Relaxed structures from a DFT study of Co at the Σ27 (115)[1-10] symmetric tilt grain boundary in fcc Cu

They can include metastable forms and reference structures, such as a clean host or a free molecule. Learned potentials proposed many of the starting structures, and made any amorphous part.

A slab (CoCu215, net moment 1.8 μB), relaxed in r2SCAN with the first 30 atoms held:
216
Lattice="7.5851 0 0 0 13.1378 0 0 0 37.52" pbc="T T F"
Cu 1.266 6.223 17.369
Cu 3.794 6.223 17.369
Cu 6.323 6.223 17.369
Cu 1.266 12.188 17.697
Cu 3.794 12.188 17.697
Cu 6.323 12.188 17.697
Cu 0.002 4.132 17.846
Cu 2.53 4.132 17.846
Cu 5.058 4.132 17.846
Cu 1.266 9.626 17.923
Cu 3.794 9.626 17.923
Cu 6.323 9.626 17.923
Cu 0.002 1.092 18.563
Cu 2.53 1.092 18.563
Cu 5.058 1.092 18.563
Cu 0.002 7.661 18.952
Cu 2.53 7.661 18.952
Cu 5.058 7.661 18.952
Cu 1.266 3.057 19.593
Cu 3.794 3.057 19.593
Cu 6.323 3.057 19.593
Cu 0.002 10.701 19.669
Cu 2.53 10.701 19.669
Cu 5.058 10.701 19.669
Cu 1.266 5.619 19.819
Cu 3.794 5.619 19.819
Cu 6.323 5.619 19.819
Cu 1.266 12.792 20.146
Cu 3.794 12.792 20.146
Cu 6.323 12.792 20.146
Cu 2.513 5.334 6.495
Cu 5.041 5.334 6.495
Cu 7.569 5.334 6.495
Cu 1.252 9.742 7.047
Cu 3.78 9.742 7.046
Cu 6.309 9.742 7.046
Cu 2.515 2.805 7.161
Cu 5.044 2.805 7.161
Cu 7.572 2.805 7.161
Cu 1.256 0.557 7.466
Cu 3.785 0.557 7.466
Cu 6.313 0.557 7.466
Cu 1.25 7.217 7.537
Cu 3.779 7.217 7.537
Cu 6.307 7.217 7.537
Cu 2.515 11.549 8.201
Cu 5.044 11.549 8.201
Cu 7.572 11.549 8.201
Cu 1.249 4.642 8.418
Cu 3.778 4.642 8.418
Cu 6.306 4.642 8.418
Cu 2.517 8.92 8.934
Cu 5.045 8.92 8.934
Cu 7.574 8.92 8.934
Cu 1.249 2.26 9.215
Cu 3.777 2.26 9.215
Cu 6.306 2.26 9.215
Cu 2.516 6.472 9.625
Cu 5.044 6.472 9.624
Cu 7.573 6.472 9.624
Cu 1.251 13.011 9.818
Cu 3.779 13.011 9.818
Cu 6.308 13.011 9.818
Cu 1.257 10.632 10.333
Cu 3.785 10.632 10.334
Cu 6.313 10.632 10.334
Cu 2.516 3.999 10.491
Cu 5.044 3.999 10.491
Cu 7.573 3.999 10.491
Cu 1.256 8.222 10.974
Cu 3.785 8.222 10.974
Cu 6.313 8.222 10.974
Cu 2.518 1.516 11.254
Cu 5.046 1.516 11.254
Cu 7.575 1.516 11.254
Cu 1.258 5.773 11.681
Cu 3.786 5.773 11.68
Cu 6.315 5.773 11.68
Cu 2.522 12.273 11.887
Cu 5.05 12.273 11.887
Cu 7.578 12.273 11.887
Cu 2.526 9.913 12.442
Cu 5.055 9.913 12.443
Cu 7.583 9.913 12.442
Cu 1.259 3.221 12.522
Cu 3.788 3.221 12.522
Cu 6.316 3.221 12.522
Cu 2.527 7.494 12.996
Cu 5.056 7.494 12.996
Cu 7.584 7.494 12.996
Cu 1.257 0.788 13.368
Cu 3.786 0.787 13.368
Cu 6.314 0.787 13.368
Cu 0 4.984 13.67
Cu 2.529 4.984 13.67
Cu 5.057 4.984 13.67
Cu 1.263 11.582 14.011
Cu 3.792 11.582 14.011
Cu 6.32 11.582 14.011
Cu 1.267 9.147 14.481
Cu 3.795 9.147 14.482
Cu 6.324 9.147 14.482
Cu 2.526 2.526 14.599
Cu 5.055 2.526 14.599
Cu 7.583 2.526 14.599
Cu 1.269 6.677 14.953
Cu 3.797 6.677 14.953
Cu 6.326 6.677 14.953
Cu 2.524 0.129 15.626
Cu 5.053 0.129 15.626
Cu 7.581 0.129 15.626
Cu 1.265 4.363 15.724
Cu 3.794 4.363 15.724
Cu 6.322 4.363 15.724
Cu 0.001 10.745 16.029
Cu 2.53 10.745 16.029
Cu 5.058 10.745 16.03
Cu 0.006 8.187 16.425
Cu 2.534 8.187 16.425
Cu 5.063 8.187 16.424
Cu 1.263 2.1 16.736
Cu 3.791 2.099 16.736
Cu 6.32 2.099 16.736
Cu 1.263 8.669 20.778
Cu 3.791 8.669 20.779
Cu 6.32 8.669 20.779
Cu 0.006 1.617 21.091
Cu 2.534 1.617 21.091
Cu 5.062 1.617 21.09
Cu 0.001 4.176 21.486
Cu 2.529 4.176 21.486
Cu 5.057 4.176 21.485
Cu 1.265 10.932 21.792
Cu 3.794 10.932 21.791
Cu 6.321 10.932 21.791
Cu 2.524 6.699 21.89
Cu 5.053 6.698 21.889
Cu 7.582 6.699 21.89
Cu 1.267 0.108 22.562
Cu 3.796 0.108 22.562
Cu 6.324 0.108 22.562
Cu 2.526 9.095 22.916
Cu 5.054 9.095 22.917
Cu 7.583 9.096 22.916
Cu 1.266 2.579 23.033
Cu 3.794 2.579 23.033
Cu 6.322 2.579 23.033
Cu 1.262 5.014 23.504
Cu 3.792 5.014 23.503
Cu 6.319 5.014 23.504
Cu 2.527 11.552 23.845
Cu 5.055 11.553 23.846
Cu 7.584 11.552 23.845
Cu 3.786 7.357 24.147
Cu 6.315 7.358 24.148
Cu 1.258 7.358 24.15
Cu 2.526 0.926 24.518
Cu 5.053 0.926 24.518
Cu 7.582 0.927 24.518
Cu 1.259 9.787 24.995
Cu 3.786 9.791 24.995
Cu 6.315 9.791 24.994
Cu 2.526 3.343 25.072
Cu 5.053 3.345 25.072
Cu 7.581 3.344 25.072
Cu 2.523 5.703 25.625
Cu 5.05 5.706 25.629
Cu 7.577 5.704 25.626
Cu 1.256 12.344 25.833
Cu 3.783 12.343 25.834
Cu 6.314 12.344 25.834
Cu 2.52 8.084 26.265
Cu 5.048 8.085 26.259
Cu 7.574 8.086 26.268
Cu 1.254 1.651 26.54
Cu 3.783 1.654 26.541
Cu 6.311 1.655 26.541
Cu 2.509 10.567 27.029
Cu 5.043 10.575 27.023
Cu 7.575 10.568 27.027
Cu 1.255 4.059 27.177
Cu 3.784 4.065 27.182
Cu 6.311 4.065 27.181
Cu 1.254 6.437 27.693
Cu 3.78 6.446 27.699
Cu 6.311 6.446 27.699
Cu 2.513 13.043 27.891
Cu 5.042 13.044 27.889
Cu 7.571 13.043 27.89
Co 1.247 8.817 28.337
Cu 3.781 8.836 28.297
Cu 6.299 8.837 28.301
Cu 2.516 2.353 28.58
Cu 5.044 2.353 28.581
Cu 7.572 2.353 28.58
Cu 1.246 11.212 29.106
Cu 3.773 11.213 29.098
Cu 6.305 11.214 29.098
Cu 2.516 4.979 29.31
Cu 5.044 4.984 29.314
Cu 7.571 4.978 29.31
Cu 3.777 0.65 29.977
Cu 6.304 0.649 29.976
Cu 1.248 0.653 29.978
Cu 3.782 7.131 30.045
Cu 6.309 7.131 30.048
Cu 1.252 7.109 30.062
Cu 2.517 9.378 30.369
Cu 5.039 9.38 30.359
Cu 7.562 9.38 30.372
Cu 1.251 3.178 30.468
Cu 3.779 3.175 30.468
Cu 6.308 3.175 30.468
Cu 2.512 11.911 31.025
Cu 5.038 11.902 31.022
Cu 7.565 11.913 31.025

A slab (CoCu215, net moment 1.9 μB), relaxed in r2SCAN with the first 30 atoms held:
216
Lattice="7.5851 0 0 0 13.1378 0 0 0 37.52" pbc="T T F"
Cu 1.266 6.223 17.369
Cu 3.794 6.223 17.369
Cu 6.323 6.223 17.369
Cu 1.266 12.188 17.697
Cu 3.794 12.188 17.697
Cu 6.323 12.188 17.697
Cu 0.002 4.132 17.846
Cu 2.53 4.132 17.846
Cu 5.058 4.132 17.846
Cu 1.266 9.626 17.923
Cu 3.794 9.626 17.923
Cu 6.323 9.626 17.923
Cu 0.002 1.092 18.563
Cu 2.53 1.092 18.563
Cu 5.058 1.092 18.563
Cu 0.002 7.661 18.952
Cu 2.53 7.661 18.952
Cu 5.058 7.661 18.952
Cu 1.266 3.057 19.593
Cu 3.794 3.057 19.593
Cu 6.323 3.057 19.593
Cu 0.002 10.701 19.669
Cu 2.53 10.701 19.669
Cu 5.058 10.701 19.669
Cu 1.266 5.619 19.819
Cu 3.794 5.619 19.819
Cu 6.323 5.619 19.819
Cu 1.266 12.792 20.146
Cu 3.794 12.792 20.146
Cu 6.323 12.792 20.146
Cu 2.513 5.334 6.495
Cu 5.041 5.334 6.495
Cu 7.569 5.334 6.495
Cu 1.252 9.742 7.046
Cu 3.78 9.742 7.046
Cu 6.309 9.742 7.046
Cu 2.515 2.805 7.161
Cu 5.044 2.805 7.161
Cu 7.572 2.805 7.161
Cu 1.256 0.557 7.466
Cu 3.784 0.557 7.466
Cu 6.313 0.557 7.466
Cu 1.25 7.217 7.537
Cu 3.779 7.217 7.537
Cu 6.307 7.217 7.537
Cu 2.515 11.549 8.201
Cu 5.044 11.549 8.201
Cu 7.572 11.549 8.201
Cu 1.249 4.642 8.418
Cu 3.778 4.642 8.418
Cu 6.306 4.642 8.418
Cu 2.517 8.92 8.934
Cu 5.045 8.92 8.934
Cu 7.574 8.92 8.934
Cu 1.249 2.26 9.215
Cu 3.777 2.26 9.215
Cu 6.306 2.26 9.215
Cu 2.516 6.472 9.624
Cu 5.044 6.472 9.624
Cu 7.573 6.472 9.624
Cu 1.251 13.011 9.818
Cu 3.78 13.011 9.818
Cu 6.308 13.011 9.818
Cu 1.257 10.632 10.333
Cu 3.785 10.632 10.333
Cu 6.314 10.632 10.333
Cu 2.516 3.999 10.491
Cu 5.044 3.999 10.491
Cu 7.573 3.999 10.491
Cu 1.256 8.222 10.973
Cu 3.785 8.222 10.973
Cu 6.313 8.222 10.973
Cu 2.518 1.516 11.254
Cu 5.046 1.516 11.254
Cu 7.575 1.516 11.254
Cu 1.258 5.773 11.68
Cu 3.787 5.773 11.68
Cu 6.315 5.773 11.68
Cu 2.522 12.273 11.887
Cu 5.05 12.273 11.887
Cu 7.579 12.273 11.887
Cu 2.526 9.913 12.442
Cu 5.055 9.913 12.442
Cu 7.583 9.913 12.442
Cu 1.259 3.221 12.522
Cu 3.788 3.221 12.522
Cu 6.316 3.221 12.522
Cu 2.527 7.494 12.996
Cu 5.056 7.494 12.996
Cu 7.584 7.494 12.996
Cu 1.258 0.788 13.368
Cu 3.786 0.787 13.368
Cu 6.314 0.788 13.368
Cu 0 4.984 13.67
Cu 2.529 4.984 13.67
Cu 5.057 4.984 13.67
Cu 1.264 11.582 14.011
Cu 3.792 11.582 14.011
Cu 6.32 11.582 14.011
Cu 1.267 9.147 14.481
Cu 3.796 9.147 14.481
Cu 6.324 9.147 14.482
Cu 2.526 2.526 14.599
Cu 5.055 2.526 14.599
Cu 7.583 2.526 14.599
Cu 1.269 6.677 14.953
Cu 3.797 6.677 14.953
Cu 6.326 6.677 14.953
Cu 2.524 0.129 15.626
Cu 5.053 0.129 15.626
Cu 7.581 0.129 15.626
Cu 1.265 4.363 15.724
Cu 3.793 4.363 15.724
Cu 6.322 4.363 15.724
Cu 0.001 10.745 16.029
Cu 2.53 10.745 16.029
Cu 5.058 10.745 16.03
Cu 0.006 8.187 16.424
Cu 2.534 8.187 16.425
Cu 5.063 8.187 16.425
Cu 1.263 2.099 16.736
Cu 3.791 2.1 16.736
Cu 6.32 2.099 16.736
Cu 1.262 8.669 20.779
Cu 3.791 8.668 20.779
Cu 6.319 8.669 20.779
Cu 0.006 1.618 21.091
Cu 2.534 1.618 21.091
Cu 5.062 1.618 21.09
Cu 0.001 4.177 21.486
Cu 2.529 4.176 21.486
Cu 5.058 4.176 21.486
Cu 1.264 10.932 21.791
Cu 3.792 10.932 21.79
Cu 6.321 10.933 21.791
Cu 2.523 6.699 21.89
Cu 5.052 6.699 21.89
Cu 7.58 6.698 21.89
Cu 1.268 0.109 22.563
Cu 3.797 0.108 22.561
Cu 6.325 0.109 22.562
Cu 2.525 9.096 22.917
Cu 5.053 9.096 22.917
Cu 7.582 9.095 22.917
Cu 1.266 2.579 23.034
Cu 3.795 2.579 23.033
Cu 6.323 2.579 23.034
Cu 1.263 5.014 23.504
Cu 3.791 5.014 23.504
Cu 6.319 5.014 23.504
Cu 2.528 11.553 23.844
Cu 5.056 11.553 23.843
Cu 7.584 11.553 23.843
Cu 1.256 7.357 24.148
Cu 3.784 7.358 24.148
Cu 6.312 7.358 24.148
Cu 2.528 0.927 24.518
Cu 5.054 0.927 24.519
Cu 7.583 0.926 24.522
Cu 1.258 9.791 24.995
Cu 3.786 9.791 24.996
Cu 6.315 9.79 24.994
Cu 2.526 3.345 25.073
Cu 5.053 3.346 25.073
Cu 7.582 3.345 25.072
Cu 2.521 5.705 25.628
Cu 5.048 5.706 25.628
Cu 7.577 5.705 25.628
Cu 1.257 12.343 25.833
Cu 3.785 12.342 25.834
Cu 6.313 12.342 25.834
Cu 2.516 8.086 26.263
Cu 5.045 8.086 26.262
Cu 7.573 8.086 26.262
Cu 1.257 1.655 26.542
Cu 3.784 1.654 26.543
Cu 6.312 1.655 26.543
Cu 2.513 10.571 27.027
Cu 5.044 10.571 27.028
Cu 7.571 10.57 27.029
Cu 1.256 4.065 27.181
Cu 3.784 4.062 27.183
Cu 6.311 4.065 27.181
Cu 1.25 6.443 27.698
Cu 3.778 6.443 27.698
Cu 6.306 6.443 27.698
Cu 2.516 13.04 27.893
Cu 5.042 13.04 27.894
Co 7.572 13.039 27.901
Cu 1.248 8.827 28.302
Cu 3.776 8.829 28.301
Cu 6.305 8.827 28.303
Cu 2.514 2.35 28.583
Cu 5.045 2.35 28.583
Cu 7.573 2.357 28.585
Cu 1.251 11.204 29.105
Cu 3.776 11.207 29.101
Cu 6.302 11.205 29.105
Cu 2.515 4.979 29.312
Cu 5.042 4.979 29.312
Cu 7.571 4.981 29.313
Cu 1.252 0.653 29.984
Cu 3.777 0.651 29.986
Cu 6.302 0.652 29.984
Cu 3.783 7.124 30.05
Cu 1.255 7.124 30.051
Cu 6.31 7.124 30.051
Cu 2.515 9.369 30.358
Cu 5.041 9.37 30.358
Cu 7.571 9.368 30.359
Cu 1.253 3.18 30.473
Cu 3.779 3.172 30.471
Cu 6.306 3.18 30.473
Cu 2.514 11.904 31.026
Cu 5.037 11.905 31.026
Cu 7.568 11.905 31.02

A slab (Cu216), relaxed in r2SCAN with the first 30 atoms held:
216
Lattice="7.5851 0 0 0 13.1378 0 0 0 37.52" pbc="T T F"
Cu 1.266 6.223 17.369
Cu 3.794 6.223 17.369
Cu 6.323 6.223 17.369
Cu 1.266 12.188 17.697
Cu 3.794 12.188 17.697
Cu 6.323 12.188 17.697
Cu 0.002 4.132 17.846
Cu 2.53 4.132 17.846
Cu 5.058 4.132 17.846
Cu 1.266 9.626 17.923
Cu 3.794 9.626 17.923
Cu 6.323 9.626 17.923
Cu 0.002 1.092 18.563
Cu 2.53 1.092 18.563
Cu 5.058 1.092 18.563
Cu 0.002 7.661 18.952
Cu 2.53 7.661 18.952
Cu 5.058 7.661 18.952
Cu 1.266 3.057 19.593
Cu 3.794 3.057 19.593
Cu 6.323 3.057 19.593
Cu 0.002 10.701 19.669
Cu 2.53 10.701 19.669
Cu 5.058 10.701 19.669
Cu 1.266 5.619 19.819
Cu 3.794 5.619 19.819
Cu 6.323 5.619 19.819
Cu 1.266 12.792 20.146
Cu 3.794 12.792 20.146
Cu 6.323 12.792 20.146
Cu 2.512 5.334 6.495
Cu 5.041 5.334 6.495
Cu 7.569 5.334 6.495
Cu 1.252 9.743 7.046
Cu 3.78 9.743 7.046
Cu 6.308 9.743 7.046
Cu 2.515 2.805 7.161
Cu 5.043 2.805 7.161
Cu 7.572 2.805 7.161
Cu 1.256 0.557 7.466
Cu 3.784 0.557 7.466
Cu 6.312 0.557 7.466
Cu 1.25 7.218 7.537
Cu 3.778 7.218 7.537
Cu 6.307 7.218 7.537
Cu 2.515 11.55 8.201
Cu 5.043 11.55 8.201
Cu 7.572 11.55 8.201
Cu 1.249 4.642 8.419
Cu 3.777 4.642 8.419
Cu 6.306 4.642 8.419
Cu 2.517 8.921 8.934
Cu 5.045 8.921 8.934
Cu 7.573 8.921 8.934
Cu 1.249 2.26 9.215
Cu 3.777 2.26 9.215
Cu 6.306 2.26 9.215
Cu 2.515 6.473 9.624
Cu 5.044 6.473 9.624
Cu 7.572 6.473 9.624
Cu 1.251 13.012 9.818
Cu 3.779 13.012 9.818
Cu 6.307 13.012 9.818
Cu 1.256 10.632 10.334
Cu 3.785 10.632 10.334
Cu 6.313 10.632 10.333
Cu 2.516 3.999 10.491
Cu 5.044 3.999 10.491
Cu 7.572 3.999 10.491
Cu 1.256 8.223 10.973
Cu 3.784 8.223 10.973
Cu 6.312 8.223 10.974
Cu 2.518 1.516 11.254
Cu 5.046 1.516 11.254
Cu 7.574 1.516 11.254
Cu 1.258 5.774 11.68
Cu 3.786 5.774 11.68
Cu 6.314 5.774 11.68
Cu 2.522 12.273 11.887
Cu 5.05 12.273 11.887
Cu 7.578 12.273 11.887
Cu 2.526 9.913 12.442
Cu 5.055 9.913 12.442
Cu 7.583 9.913 12.442
Cu 1.259 3.221 12.522
Cu 3.787 3.221 12.522
Cu 6.316 3.221 12.522
Cu 2.527 7.494 12.996
Cu 5.055 7.494 12.996
Cu 7.584 7.494 12.996
Cu 1.257 0.788 13.368
Cu 3.786 0.788 13.368
Cu 6.314 0.788 13.368
Cu 0 4.984 13.67
Cu 2.528 4.984 13.67
Cu 5.057 4.984 13.67
Cu 1.263 11.582 14.011
Cu 3.792 11.582 14.011
Cu 6.32 11.582 14.011
Cu 1.267 9.147 14.482
Cu 3.795 9.147 14.482
Cu 6.324 9.147 14.482
Cu 2.526 2.526 14.599
Cu 5.055 2.526 14.599
Cu 7.583 2.526 14.599
Cu 1.269 6.677 14.953
Cu 3.797 6.677 14.953
Cu 6.325 6.677 14.953
Cu 2.524 0.129 15.626
Cu 5.053 0.129 15.626
Cu 7.581 0.129 15.626
Cu 1.265 4.363 15.724
Cu 3.793 4.363 15.724
Cu 6.322 4.363 15.724
Cu 0.001 10.745 16.03
Cu 2.53 10.745 16.03
Cu 5.058 10.745 16.03
Cu 0.006 8.187 16.425
Cu 2.534 8.187 16.425
Cu 5.063 8.187 16.425
Cu 1.263 2.1 16.736
Cu 3.791 2.1 16.736
Cu 6.32 2.1 16.737
Cu 1.263 8.668 20.779
Cu 3.791 8.668 20.779
Cu 6.319 8.668 20.779
Cu 0.006 1.617 21.091
Cu 2.534 1.617 21.091
Cu 5.063 1.617 21.091
Cu 0.001 4.176 21.486
Cu 2.529 4.176 21.486
Cu 5.058 4.176 21.486
Cu 1.265 10.932 21.791
Cu 3.793 10.932 21.791
Cu 6.322 10.932 21.791
Cu 2.524 6.698 21.89
Cu 5.052 6.698 21.89
Cu 7.581 6.698 21.89
Cu 1.269 0.108 22.562
Cu 3.797 0.108 22.562
Cu 6.325 0.108 22.562
Cu 2.526 9.095 22.916
Cu 5.055 9.095 22.916
Cu 7.583 9.095 22.916
Cu 1.267 2.578 23.034
Cu 3.795 2.578 23.034
Cu 6.324 2.578 23.034
Cu 1.263 5.013 23.505
Cu 3.792 5.013 23.505
Cu 6.32 5.013 23.505
Cu 0 11.553 23.845
Cu 2.528 11.553 23.845
Cu 5.057 11.553 23.845
Cu 1.257 7.356 24.148
Cu 3.786 7.356 24.147
Cu 6.314 7.356 24.148
Cu 2.527 0.925 24.519
Cu 5.055 0.925 24.52
Cu 7.584 0.925 24.52
Cu 1.259 9.79 24.994
Cu 3.787 9.79 24.994
Cu 6.316 9.79 24.994
Cu 2.526 3.344 25.073
Cu 5.055 3.344 25.073
Cu 7.583 3.344 25.073
Cu 2.522 5.704 25.628
Cu 5.05 5.704 25.628
Cu 7.578 5.704 25.628
Cu 1.258 12.342 25.835
Cu 3.786 12.342 25.835
Cu 6.314 12.342 25.835
Cu 2.517 8.085 26.262
Cu 5.046 8.085 26.262
Cu 7.574 8.085 26.262
Cu 1.256 1.653 26.542
Cu 3.784 1.654 26.542
Cu 6.312 1.654 26.542
Cu 2.515 10.568 27.025
Cu 5.044 10.568 27.025
Cu 7.572 10.568 27.025
Cu 1.256 4.063 27.182
Cu 3.785 4.063 27.182
Cu 6.313 4.063 27.182
Cu 1.251 6.443 27.698
Cu 3.779 6.443 27.698
Cu 6.307 6.443 27.698
Cu 2.515 13.041 27.891
Cu 5.044 13.041 27.891
Cu 7.572 13.041 27.891
Cu 1.248 8.829 28.301
Cu 3.777 8.829 28.3
Cu 6.305 8.829 28.301
Cu 2.517 2.351 28.581
Cu 5.045 2.351 28.581
Cu 7.573 2.351 28.581
Cu 1.249 11.211 29.097
Cu 3.777 11.211 29.097
Cu 6.305 11.211 29.097
Cu 2.515 4.981 29.314
Cu 5.043 4.981 29.314
Cu 7.572 4.981 29.314
Cu 1.25 0.648 29.978
Cu 3.778 0.649 29.978
Cu 6.306 0.649 29.978
Cu 1.255 7.126 30.05
Cu 3.784 7.126 30.05
Cu 6.312 7.126 30.05
Cu 2.514 9.374 30.355
Cu 5.043 9.374 30.355
Cu 7.571 9.374 30.355
Cu 1.252 3.173 30.468
Cu 3.78 3.174 30.469
Cu 6.308 3.173 30.469
Cu 2.512 11.903 31.02
Cu 5.04 11.903 31.02
Cu 7.569 11.903 31.02
